Relaxed structures from a DFT study of N on O's site in amorphous InGaZnO4 of low density (5.53 g/cm³)

They can include metastable forms and reference structures, such as a clean host or a free molecule. Learned potentials proposed many of the starting structures, and made any amorphous part.

A periodic cell (Ga24In24NO95Zn24, charge +1), relaxed in r2SCAN:
168
Lattice="13.1141 0 0 0 13.1141 0 0 0 13.1141" pbc="T T T"
Ga 7.219 3.375 0.023
O 5.457 2.964 0.335
O 11.95 0.565 0.489
O 7.876 1.684 0.612
O 3.594 5.313 0.637
O 11.458 5.776 0.587
In 9.438 6.121 0.612
Zn 0.5 10.171 0.634
O 2.135 2.285 0.726
O 11.699 10.397 0.675
Zn 1.958 4.186 0.861
O 5.963 12.198 0.935
O 3.778 8.285 1.005
O 6.536 9.304 1.001
Ga 4.742 9.937 1.043
O 8.104 4.605 1.082
In 7.67 11.104 1.168
O 2.197 12.28 1.274
O 6.204 6.575 1.61
Ga 4.375 6.682 1.617
Ga 2.552 0.887 1.815
O 9.764 0.479 1.989
O 4.381 1.046 2.109
Zn 4.655 3.045 2.105
In 10.794 9.241 2.129
O 9.431 7.58 2.167
O 9.301 10.596 2.25
Ga 11.59 0.681 2.295
O 12.422 7.76 2.31
Ga 8.338 1.542 2.429
Zn 12.33 5.801 2.386
O 1.261 9.758 2.368
O 0.87 4.65 2.468
O 4.229 10.752 2.639
Ga 2.418 11.127 2.724
O 11.745 2.464 2.854
Ga 7.553 4.543 2.936
In 7.352 7.854 2.891
In 5.371 12.595 3.043
O 8.848 3.134 3.243
O 3.449 6.477 3.229
O 1.56 1.236 3.278
Zn 0.491 2.777 3.305
O 6.002 3.741 3.324
O 6.916 11.222 3.335
O 7.077 0.82 3.518
O 3.308 3.594 3.524
Ga 0.18 8.876 3.54
Ga 2.299 5.096 3.597
O 12.305 12.765 3.581
O 5.523 8.257 3.84
Ga 10.561 3.423 3.854
O 11.177 5.183 3.867
O 8.011 6.018 3.859
Zn 9.843 6.647 3.899
O 11.721 9.834 3.988
Zn 8.71 10.957 4.065
O 2.014 11.592 4.43
O 8.041 9.098 4.529
Ga 4.5 7.03 4.642
Ga 11.536 11.532 4.699
In 5.988 10.03 4.767
In 0.903 0.174 4.96
In 4.767 3.574 5.068
O 0.473 8.132 5.175
Ga 6.762 1.092 5.285
O 4.935 1.509 5.349
O 1.705 5.471 5.287
O 4.907 11.792 5.32
O 9.838 11.896 5.255
O 0.287 2.168 5.372
O 5.116 5.599 5.626
O 10.356 7.284 5.64
O 10.462 3.291 5.7
O 3.454 8.034 5.754
Ga 1.825 7.213 5.99
Zn 3.042 11.548 6.003
O 7.159 2.699 6.134
Zn 1.355 3.667 6.133
O 12.699 11.979 6.073
Zn 8.821 8.439 6.15
In 11.05 5.318 6.34
Zn 11.99 8.2 6.351
O 7.318 12.905 6.485
Zn 3.576 1.242 6.735
O 3.13 3.206 6.735
O 5.993 9.713 6.847
O 2.1 0.075 6.897
In 12.002 2.131 6.925
O 12.739 4.132 7.033
In 8.886 2.943 7.213
Zn 4.311 8.837 7.301
In 9.194 12.328 7.254
O 7.609 7.302 7.369
O 8.936 10.006 7.429
In 5.655 11.889 7.42
In 5.891 5.983 7.485
O 10.141 1.333 7.569
O 3.5 10.565 7.619
Zn 6.09 2.117 7.737
O 9.431 4.885 7.675
O 12.014 6.647 7.671
O 11.949 9.482 7.713
Ga 12.551 11.206 7.71
O 1.657 7.115 7.779
Zn 0.462 5.582 8.032
O 4.947 0.654 8.163
O 5.397 3.987 8.169
O 10.941 11.851 8.407
In 7.27 9.407 8.518
O 12.645 1.145 8.645
Ga 8.63 6.254 8.557
O 4.683 7.363 8.595
In 3.412 3.698 8.83
Zn 10.386 9.934 8.841
O 7.543 2.657 8.952
O 0.748 11.335 9.002
In 1.419 0.398 9.163
O 1.639 4.659 9.208
Zn 2.773 7.44 9.247
Ga 2.554 10.754 9.158
O 6.406 11.173 9.228
O 7.038 5.683 9.401
O 8.671 13.083 9.352
Zn 11.719 7.247 9.454
O 9.752 7.259 9.528
In 10.812 0.492 9.617
O 2.922 1.899 9.712
Ga 6.423 4.013 9.945
Zn 4.59 0.375 10.149
O 2.322 9.2 10.135
O 3.035 12.243 10.055
Zn 5.849 7.15 10.225
O 7.236 8.405 10.287
Ga 7.98 1.531 10.4
O 9.169 10.155 10.403
O 11.783 9.009 10.457
Zn 7.767 11.778 10.515
O 4.64 4.318 10.633
Ga 1.212 5.359 10.834
O 12.762 6.248 10.845
Ga 9.02 8.263 10.941
Zn 0.469 9.841 10.856
O 6.491 0.57 11.066
O 9.709 1.625 11.148
O 2.656 6.595 11.066
O 0.77 0.885 11.207
O 7.44 3.361 11.346
O 11.342 12.404 11.337
N 10.917 8.573 11.676
In 2.363 2.082 11.777
Ga 3.956 5.424 11.933
O 5.064 6.999 11.938
O 1.933 4.175 12.002
O 3.828 0.575 12.1
In 10.462 10.661 12.102
In 2.998 8.479 12.163
O 0.863 11.323 12.157
Ga 12.914 12.865 12.236
Zn 2.847 11.961 12.279
O 8.412 7.317 12.444
O 0.893 8.585 12.547
In 12.368 7.328 12.645
O 3.893 10.351 12.555
O 8.73 11.86 12.561
In 9.82 0.583 12.932
Zn 6.58 7.601 13.034
In 5.657 0.862 13.069

A periodic cell (Ga24In24NO95Zn24, charge +1), relaxed in HSE06:
168
Lattice="13.1141 0 0 0 13.1141 0 0 0 13.1141" pbc="T T T"
Ga 7.274 3.357 0.039
O 5.538 2.89 0.388
O 11.937 0.555 0.493
O 7.994 1.709 0.611
O 3.619 5.287 0.581
O 11.426 5.825 0.554
In 9.409 6.137 0.626
Zn 0.439 10.131 0.634
O 2.357 2.327 0.734
O 11.644 10.358 0.686
Zn 1.94 4.197 0.83
O 6.49 9.363 0.929
O 3.746 8.234 0.969
Ga 4.694 9.879 1.032
O 6.047 12.314 0.971
O 8.1 4.618 1.106
In 7.661 11.101 1.164
O 2.194 12.314 1.248
Ga 4.386 6.65 1.585
O 6.214 6.63 1.6
Ga 2.542 0.901 1.845
O 9.776 0.435 2.017
Zn 4.648 2.975 2.127
O 9.406 7.557 2.196
In 10.767 9.219 2.153
Ga 11.593 0.676 2.306
O 4.327 1.02 2.274
O 12.396 7.773 2.344
O 9.25 10.531 2.257
Ga 8.365 1.51 2.44
O 0.873 4.668 2.45
Zn 12.321 5.818 2.35
O 1.239 9.786 2.37
O 4.212 10.758 2.587
Ga 2.408 11.153 2.689
O 11.708 2.457 2.865
Ga 7.548 4.503 2.963
In 7.355 7.804 2.954
In 5.39 12.576 3.031
O 1.419 1.237 3.201
O 3.486 6.433 3.205
Zn 0.441 2.822 3.308
O 8.838 3.11 3.262
O 5.965 3.764 3.334
O 6.896 11.2 3.352
O 7.085 0.821 3.525
Ga 0.164 8.895 3.54
O 3.267 3.575 3.566
Ga 2.294 5.096 3.59
O 12.286 12.76 3.597
O 11.172 5.17 3.816
Ga 10.545 3.429 3.87
O 8.001 5.978 3.884
Zn 9.84 6.604 3.918
O 5.525 8.255 3.852
O 11.704 9.84 3.992
Zn 8.701 10.936 4.069
O 2.054 11.668 4.388
Ga 4.5 7.014 4.629
O 8.026 9.078 4.553
Ga 11.529 11.531 4.71
In 5.987 10.019 4.785
In 0.888 0.188 4.937
In 4.731 3.589 5.069
O 0.482 8.16 5.168
Ga 6.804 1.12 5.286
O 1.696 5.49 5.272
O 4.913 11.778 5.345
O 9.831 11.882 5.262
O 0.289 2.174 5.387
O 4.994 1.571 5.459
O 5.108 5.596 5.636
O 10.486 3.33 5.718
O 10.349 7.249 5.657
O 3.455 8.02 5.728
Ga 1.822 7.229 5.978
Zn 3.031 11.563 6
O 7.247 2.697 6.145
Zn 1.362 3.68 6.13
O 12.719 11.964 6.061
Zn 8.813 8.412 6.169
Zn 11.991 8.201 6.329
In 11.054 5.313 6.389
O 7.336 12.915 6.482
Zn 3.57 1.254 6.773
O 3.125 3.217 6.759
O 2.095 0.084 6.881
O 5.98 9.704 6.854
In 12.037 2.146 6.958
O 12.761 4.133 7.071
In 9.206 12.349 7.244
In 8.924 2.95 7.252
Zn 4.293 8.826 7.287
O 7.598 7.261 7.367
O 8.922 10.005 7.428
In 5.672 11.912 7.393
In 5.882 5.97 7.49
O 10.183 1.355 7.572
O 12.043 6.652 7.647
O 3.444 10.528 7.599
Zn 6.104 2.132 7.706
O 9.462 4.876 7.735
O 11.921 9.492 7.679
Ga 12.551 11.198 7.694
O 1.664 7.154 7.763
Zn 0.495 5.603 8.034
O 4.963 0.657 8.176
O 5.395 3.988 8.188
O 10.947 11.868 8.38
In 7.262 9.436 8.506
Ga 8.619 6.246 8.573
O 4.673 7.346 8.586
O 12.66 1.149 8.674
In 3.421 3.682 8.842
Zn 10.373 9.965 8.83
O 7.545 2.661 8.961
O 0.73 11.318 9.003
Ga 2.535 10.73 9.145
In 1.412 0.382 9.191
O 1.73 4.755 9.211
O 6.394 11.192 9.197
Zn 2.764 7.404 9.261
O 8.697 13.098 9.322
O 7.033 5.672 9.408
Zn 11.707 7.266 9.411
O 9.747 7.261 9.521
In 10.828 0.481 9.619
O 2.887 1.907 9.717
Ga 6.431 4.003 9.954
O 3.011 12.224 10.032
Zn 4.577 0.34 10.124
O 2.302 9.182 10.136
Zn 5.871 7.178 10.188
O 7.261 8.42 10.248
Ga 8.014 1.538 10.391
O 11.769 9.027 10.414
O 9.158 10.19 10.405
Zn 7.764 11.803 10.479
O 4.643 4.287 10.662
O 12.778 6.266 10.783
Zn 0.443 9.871 10.829
Ga 1.212 5.346 10.852
Ga 9.035 8.289 10.922
O 6.552 0.54 11.052
O 9.734 1.602 11.144
O 2.672 6.575 11.117
O 0.81 0.846 11.249
O 11.361 12.385 11.32
O 7.444 3.351 11.357
N 10.934 8.623 11.609
In 2.372 2.078 11.787
Ga 4.056 5.483 11.915
O 5.142 7.004 11.916
O 1.688 4.086 12.025
O 3.866 0.564 12.055
In 10.45 10.677 12.107
In 2.917 8.491 12.164
O 0.834 11.301 12.177
Ga 12.905 12.852 12.248
Zn 2.826 11.97 12.302
O 8.45 7.361 12.444
O 0.838 8.565 12.537
In 12.314 7.319 12.552
O 3.838 10.332 12.564
O 8.759 11.868 12.599
In 9.82 0.593 12.952
In 5.698 0.86 12.993
Zn 6.616 7.656 13.029

A periodic cell (Ga24In24NO95Zn24, net moment 1 μB), relaxed in r2SCAN:
168
Lattice="13.1141 0 0 0 13.1141 0 0 0 13.1141" pbc="T T T"
Ga 7.25 3.399 0.054
O 5.477 2.994 0.352
O 11.498 5.81 0.433
O 11.994 0.531 0.487
In 9.469 6.153 0.504
O 11.778 10.378 0.486
O 7.862 1.67 0.606
O 3.541 5.314 0.646
Zn 0.565 10.104 0.603
O 2.169 2.287 0.727
Zn 1.914 4.181 0.858
O 6.025 12.199 0.901
O 3.749 8.275 1.038
O 6.528 9.25 0.963
Ga 4.747 9.895 1.046
O 8.15 4.6 1.126
In 7.702 11.033 1.071
O 2.232 12.298 1.287
O 6.13 6.519 1.691
Ga 4.307 6.664 1.657
Ga 2.577 0.901 1.842
In 10.714 9.134 1.814
O 9.784 0.452 1.941
O 4.413 1.044 2.119
Zn 4.676 3.051 2.123
Zn 12.305 5.805 2.23
O 9.329 7.498 2.161
O 9.343 10.588 2.161
Ga 11.602 0.676 2.282
O 12.338 7.759 2.299
Ga 8.355 1.504 2.405
O 1.23 9.778 2.388
O 0.853 4.645 2.469
O 4.239 10.746 2.622
Ga 2.424 11.123 2.721
O 11.745 2.448 2.86
Ga 7.586 4.509 2.961
In 7.326 7.756 2.96
In 5.425 12.561 2.993
O 1.569 1.261 3.294
Zn 0.479 2.788 3.326
O 8.855 3.076 3.265
O 3.4 6.499 3.275
O 6.951 11.171 3.29
O 6.022 3.72 3.355
O 7.097 0.795 3.519
O 3.32 3.63 3.537
Ga 0.065 8.892 3.498
Ga 2.261 5.101 3.615
O 12.311 12.79 3.597
Ga 10.565 3.441 3.836
O 11.187 5.18 3.764
Zn 9.864 6.628 3.854
O 5.518 8.259 3.897
O 11.617 9.845 3.862
O 8.018 5.954 3.953
Zn 8.775 10.893 3.98
O 2.071 11.648 4.419
O 8.056 9.071 4.528
Ga 11.534 11.499 4.649
Ga 4.46 7.05 4.683
In 6.052 10.04 4.785
In 0.897 0.179 4.969
In 4.772 3.61 5.084
O 0.433 8.184 5.156
O 9.837 11.885 5.215
Ga 6.759 1.119 5.274
O 1.672 5.5 5.303
O 4.966 11.8 5.322
O 4.939 1.545 5.372
O 0.297 2.192 5.396
O 10.346 7.275 5.61
O 10.455 3.353 5.697
O 5.119 5.631 5.666
O 3.413 8.052 5.791
Ga 1.767 7.25 5.998
Zn 3.093 11.582 5.988
O 12.732 11.871 6.03
O 7.164 2.722 6.138
Zn 1.344 3.718 6.183
Zn 8.816 8.419 6.154
Zn 11.962 8.208 6.316
In 11.018 5.35 6.369
O 7.33 12.953 6.497
Zn 3.579 1.274 6.75
O 3.129 3.238 6.753
O 2.109 0.096 6.888
In 12.002 2.182 6.933
O 6.027 9.702 6.87
O 12.72 4.182 7.061
In 8.885 2.97 7.22
In 9.21 12.352 7.211
Zn 4.333 8.846 7.308
O 8.922 10.03 7.39
In 5.689 11.901 7.429
O 10.149 1.356 7.546
In 5.946 6 7.513
O 7.679 7.322 7.457
O 3.56 10.603 7.608
Zn 6.101 2.134 7.745
O 9.43 4.902 7.737
O 11.941 6.704 7.694
Ga 12.576 11.174 7.7
O 1.587 7.168 7.79
O 11.94 9.439 7.758
Zn 0.373 5.648 8.123
O 4.959 0.667 8.166
O 5.413 4.007 8.197
O 10.966 11.856 8.366
O 12.656 1.161 8.631
O 4.691 7.36 8.6
In 7.304 9.419 8.558
Ga 8.688 6.271 8.679
In 3.411 3.735 8.845
Zn 10.348 9.963 8.785
O 0.801 11.353 8.95
O 7.559 2.669 8.963
Ga 2.61 10.778 9.146
In 1.435 0.41 9.154
O 1.622 4.678 9.199
Zn 2.766 7.437 9.225
O 6.459 11.204 9.237
O 8.708 13.081 9.342
O 7.046 5.705 9.443
Zn 11.747 7.621 9.37
In 10.833 0.497 9.601
O 2.928 1.923 9.711
O 9.776 7.276 9.706
Ga 6.431 4.026 9.976
O 3.065 12.27 10.042
O 2.403 9.218 10.117
Zn 4.619 0.391 10.152
Zn 5.83 7.156 10.27
Ga 8.005 1.546 10.411
O 7.158 8.476 10.359
O 9.216 10.037 10.353
Zn 7.796 11.808 10.553
O 4.635 4.323 10.655
O 12.742 6.312 10.679
O 11.954 9.122 10.663
Ga 1.163 5.38 10.832
Zn 0.584 9.873 10.844
O 2.627 6.584 11.034
O 6.513 0.58 11.059
Ga 8.878 8.189 11.096
O 0.781 0.88 11.2
O 9.731 1.609 11.157
O 11.371 12.412 11.317
O 7.443 3.348 11.365
In 2.372 2.079 11.777
Ga 3.898 5.415 11.938
In 10.598 10.518 11.881
O 1.895 4.18 11.992
O 4.974 7.014 11.955
O 3.865 0.589 12.102
In 3.007 8.444 12.168
O 0.959 11.332 12.161
Ga 12.956 12.829 12.236
O 8.108 6.855 12.257
Zn 2.905 11.969 12.314
In 12.194 7.487 12.356
O 8.767 11.781 12.448
N 10.171 8.383 12.629
O 0.913 8.516 12.562
O 3.903 10.326 12.563
In 9.876 0.464 12.886
In 5.7 0.889 13.072
Zn 6.505 7.495 13.106

A periodic cell (Ga24In24NO95Zn24, net moment 1 μB), relaxed in HSE06:
168
Lattice="13.1141 0 0 0 13.1141 0 0 0 13.1141" pbc="T T T"
Ga 7.302 3.377 0.065
O 5.551 2.928 0.408
O 11.472 5.823 0.4
O 11.961 0.539 0.474
In 9.453 6.149 0.528
O 11.743 10.382 0.487
O 7.974 1.68 0.595
O 3.577 5.3 0.617
Zn 0.529 10.111 0.609
O 2.232 2.283 0.723
Zn 1.938 4.172 0.842
O 6.482 9.326 0.85
O 6.099 12.29 0.92
O 3.724 8.251 1.015
Ga 4.705 9.87 1.023
In 7.697 11.032 1.042
O 8.148 4.6 1.15
O 2.212 12.311 1.284
Ga 4.323 6.656 1.634
O 6.145 6.585 1.687
In 10.695 9.119 1.797
Ga 2.564 0.9 1.861
O 9.786 0.396 1.964
O 9.297 10.532 2.147
O 4.376 1.016 2.205
Zn 4.712 2.981 2.17
Zn 12.31 5.803 2.182
O 9.319 7.48 2.182
Ga 11.595 0.659 2.279
O 12.323 7.765 2.285
Ga 8.378 1.468 2.412
O 0.873 4.649 2.449
O 1.218 9.789 2.392
O 4.228 10.76 2.576
Ga 2.416 11.133 2.711
O 11.724 2.423 2.874
Ga 7.607 4.463 2.992
In 7.346 7.691 3.037
In 5.443 12.546 2.969
O 1.524 1.271 3.281
Zn 0.45 2.802 3.308
O 8.863 3.04 3.278
O 3.434 6.473 3.257
O 6.937 11.156 3.303
O 6.017 3.738 3.389
O 7.091 0.803 3.518
Ga 0.046 8.893 3.484
O 3.316 3.624 3.561
Ga 2.27 5.1 3.601
O 12.313 12.778 3.589
O 11.186 5.158 3.674
Ga 10.566 3.443 3.846
Zn 9.896 6.595 3.864
O 5.538 8.253 3.921
O 11.607 9.847 3.85
O 8.043 5.908 3.978
Zn 8.775 10.868 3.967
O 2.09 11.684 4.401
O 8.056 9.052 4.548
Ga 11.536 11.496 4.639
Ga 4.461 7.044 4.677
In 6.062 10.035 4.799
In 0.89 0.185 4.958
In 4.748 3.629 5.098
O 0.426 8.176 5.136
O 9.838 11.866 5.21
Ga 6.785 1.133 5.274
O 1.675 5.504 5.283
O 4.973 11.786 5.349
O 0.286 2.191 5.409
O 4.982 1.597 5.451
O 10.355 7.234 5.633
O 10.467 3.405 5.711
O 5.115 5.637 5.68
O 3.407 8.046 5.767
Ga 1.765 7.252 5.976
Zn 3.088 11.594 5.99
O 12.735 11.87 6.014
O 7.23 2.711 6.148
Zn 1.343 3.721 6.17
Zn 8.819 8.392 6.171
Zn 11.975 8.198 6.323
In 11.008 5.35 6.455
O 7.345 12.949 6.485
Zn 3.574 1.285 6.776
O 3.119 3.249 6.772
O 2.104 0.107 6.874
O 6.021 9.692 6.873
In 12.019 2.196 6.952
O 12.73 4.185 7.088
In 8.907 2.975 7.25
In 9.22 12.358 7.191
Zn 4.317 8.847 7.291
O 8.92 10.015 7.397
In 5.704 11.914 7.415
O 10.172 1.373 7.533
In 5.929 5.998 7.527
O 7.669 7.284 7.459
O 3.528 10.584 7.605
Zn 6.105 2.15 7.722
O 11.962 6.71 7.712
O 11.928 9.454 7.739
Ga 12.568 11.179 7.681
O 9.444 4.887 7.813
O 1.6 7.178 7.766
Zn 0.402 5.657 8.125
O 4.973 0.666 8.17
O 5.401 4.012 8.209
O 10.96 11.871 8.34
In 7.298 9.431 8.541
O 12.654 1.171 8.646
O 4.677 7.359 8.594
Ga 8.665 6.267 8.709
Zn 10.348 9.98 8.786
In 3.409 3.725 8.857
O 0.787 11.366 8.93
O 7.55 2.678 8.969
Ga 2.583 10.772 9.135
In 1.419 0.406 9.165
O 1.672 4.735 9.213
Zn 2.751 7.429 9.233
O 6.466 11.211 9.212
O 8.719 13.095 9.316
Zn 11.738 7.607 9.39
O 7.027 5.7 9.456
In 10.832 0.496 9.592
O 2.9 1.926 9.709
O 9.768 7.277 9.709
Ga 6.427 4.022 9.986
O 3.038 12.264 10.029
Zn 4.599 0.376 10.133
O 2.371 9.216 10.115
Zn 5.832 7.186 10.253
O 7.181 8.478 10.323
Ga 8.017 1.552 10.398
O 9.223 10.051 10.368
Zn 7.811 11.818 10.529
O 4.633 4.307 10.672
O 12.755 6.319 10.688
O 11.934 9.132 10.657
Zn 0.559 9.884 10.849
Ga 1.165 5.375 10.853
O 6.537 0.576 11.044
O 9.738 1.6 11.143
O 2.628 6.585 11.067
Ga 8.89 8.208 11.09
O 0.789 0.875 11.21
O 11.377 12.412 11.288
O 7.44 3.345 11.373
In 2.365 2.074 11.778
Ga 3.945 5.454 11.925
O 5 7.03 11.944
In 10.596 10.545 11.882
O 1.82 4.142 11.998
O 3.877 0.589 12.077
In 2.954 8.452 12.169
O 0.926 11.341 12.167
Ga 12.932 12.841 12.229
O 8.138 6.89 12.27
In 12.171 7.491 12.341
Zn 2.874 11.98 12.316
O 8.782 11.799 12.45
N 10.176 8.396 12.638
O 0.876 8.518 12.567
O 3.844 10.32 12.561
In 9.851 0.491 12.896
In 5.719 0.889 13.013
Zn 6.525 7.545 13.098

A periodic cell (Ga24In24NO95Zn24, charge -1), relaxed in r2SCAN:
168
Lattice="13.1141 0 0 0 13.1141 0 0 0 13.1141" pbc="T T T"
Zn 6.469 7.491 0.009
Ga 7.236 3.456 0.07
O 5.445 3.063 0.348
O 12.01 0.574 0.469
O 11.464 5.753 0.467
In 9.435 6.283 0.458
O 11.774 10.527 0.545
O 7.794 1.708 0.629
Zn 0.528 10.121 0.595
O 2.133 2.307 0.741
O 3.487 5.356 0.651
Zn 1.882 4.2 0.864
O 6.486 9.264 0.946
O 6.022 12.233 0.901
O 3.689 8.304 1.05
Ga 4.714 9.908 1.044
O 8.144 4.649 1.143
In 7.676 11.032 1.057
O 2.201 12.323 1.295
O 6.078 6.548 1.722
Ga 4.259 6.699 1.67
In 10.686 9.14 1.73
Ga 2.579 0.92 1.841
O 9.775 0.466 1.908
O 4.415 1.07 2.117
Zn 4.679 3.085 2.126
Zn 12.261 5.802 2.243
O 9.294 7.518 2.212
O 9.31 10.575 2.154
Ga 11.595 0.685 2.257
O 12.32 7.772 2.255
Ga 8.343 1.512 2.395
O 1.228 9.778 2.371
O 0.841 4.658 2.491
O 4.217 10.777 2.611
Ga 2.399 11.138 2.72
O 11.741 2.451 2.867
Ga 7.597 4.515 2.962
In 7.309 7.749 3
In 5.429 12.572 2.983
O 1.604 1.297 3.315
Zn 0.472 2.797 3.328
O 8.858 3.074 3.268
O 3.372 6.53 3.299
O 6.935 11.165 3.293
O 6.038 3.712 3.366
O 7.111 0.786 3.536
O 3.337 3.664 3.541
Ga 0.042 8.899 3.465
Ga 2.251 5.113 3.632
O 12.322 12.796 3.557
Ga 10.561 3.439 3.848
O 11.185 5.182 3.811
Zn 9.846 6.626 3.861
O 5.507 8.282 3.927
O 11.617 9.856 3.876
O 7.997 5.945 3.99
Zn 8.774 10.884 3.971
O 2.054 11.642 4.429
O 8.047 9.081 4.563
Ga 11.533 11.523 4.628
Ga 4.453 7.062 4.702
In 6.066 10.056 4.822
In 0.904 0.203 4.958
In 4.788 3.615 5.089
O 0.436 8.146 5.102
O 9.831 11.894 5.2
Ga 6.762 1.104 5.29
O 1.683 5.5 5.329
O 4.973 11.81 5.346
O 4.942 1.548 5.366
O 0.29 2.212 5.396
O 10.335 7.269 5.613
O 10.447 3.343 5.71
O 5.117 5.64 5.679
O 3.417 8.065 5.821
Ga 1.766 7.264 5.996
Zn 3.102 11.602 5.99
O 12.686 12.003 6.021
O 7.162 2.711 6.155
Zn 1.34 3.72 6.196
Zn 8.838 8.441 6.181
Zn 11.96 8.213 6.266
In 11.008 5.354 6.373
O 7.34 12.941 6.514
Zn 3.592 1.282 6.751
O 3.128 3.244 6.763
O 2.115 0.114 6.877
In 11.995 2.177 6.934
O 6.055 9.71 6.907
O 12.708 4.189 7.067
In 8.883 2.962 7.239
In 9.226 12.319 7.219
Zn 4.358 8.858 7.335
O 8.976 10.028 7.427
In 5.944 6.01 7.529
O 7.69 7.325 7.473
In 5.7 11.899 7.467
O 10.146 1.349 7.56
O 11.949 9.521 7.593
O 3.581 10.62 7.616
O 9.427 4.899 7.748
O 11.928 6.727 7.699
Ga 12.586 11.227 7.66
Zn 6.102 2.137 7.768
O 1.579 7.181 7.789
Zn 0.367 5.665 8.105
O 4.955 0.672 8.17
O 5.407 4.004 8.212
O 10.982 11.873 8.385
O 12.653 1.191 8.648
O 4.686 7.36 8.618
In 7.362 9.427 8.596
Ga 8.682 6.264 8.698
Zn 10.463 9.948 8.841
In 3.403 3.748 8.856
O 0.825 11.399 8.898
O 7.561 2.672 8.98
Ga 2.614 10.8 9.144
In 1.433 0.426 9.156
O 1.601 4.683 9.194
Zn 2.763 7.447 9.224
O 6.486 11.206 9.266
O 7.029 5.704 9.44
Zn 11.713 7.561 9.415
O 8.7 13.078 9.36
In 10.827 0.497 9.617
O 2.916 1.939 9.727
O 9.761 7.23 9.764
Ga 6.423 4.032 9.999
O 3.074 12.287 10.05
O 2.4 9.233 10.105
Zn 4.618 0.416 10.174
Zn 5.84 7.154 10.306
O 9.204 10.017 10.35
Ga 7.986 1.532 10.429
O 7.153 8.48 10.38
O 11.935 9.245 10.428
Zn 7.901 11.716 10.548
O 4.617 4.359 10.66
O 12.709 6.306 10.708
Ga 1.137 5.381 10.828
Zn 0.565 9.864 10.809
O 2.584 6.593 11.03
O 6.449 0.662 11.063
O 0.765 0.866 11.203
O 9.714 1.598 11.175
Ga 8.855 8.131 11.175
O 11.341 12.386 11.338
O 7.438 3.37 11.382
In 2.336 2.083 11.792
Ga 3.867 5.442 11.944
In 10.639 10.4 11.888
O 1.863 4.185 11.995
O 4.909 7.057 11.963
O 3.835 0.611 12.137
O 0.962 11.323 12.133
O 7.966 6.754 12.201
In 2.971 8.461 12.165
Ga 12.939 12.802 12.239
Zn 2.891 11.986 12.304
In 12.159 7.438 12.417
O 8.754 11.751 12.446
O 0.852 8.536 12.517
O 3.876 10.339 12.56
N 10.205 8.323 12.651
In 9.909 0.394 12.861
In 5.687 0.94 13.085
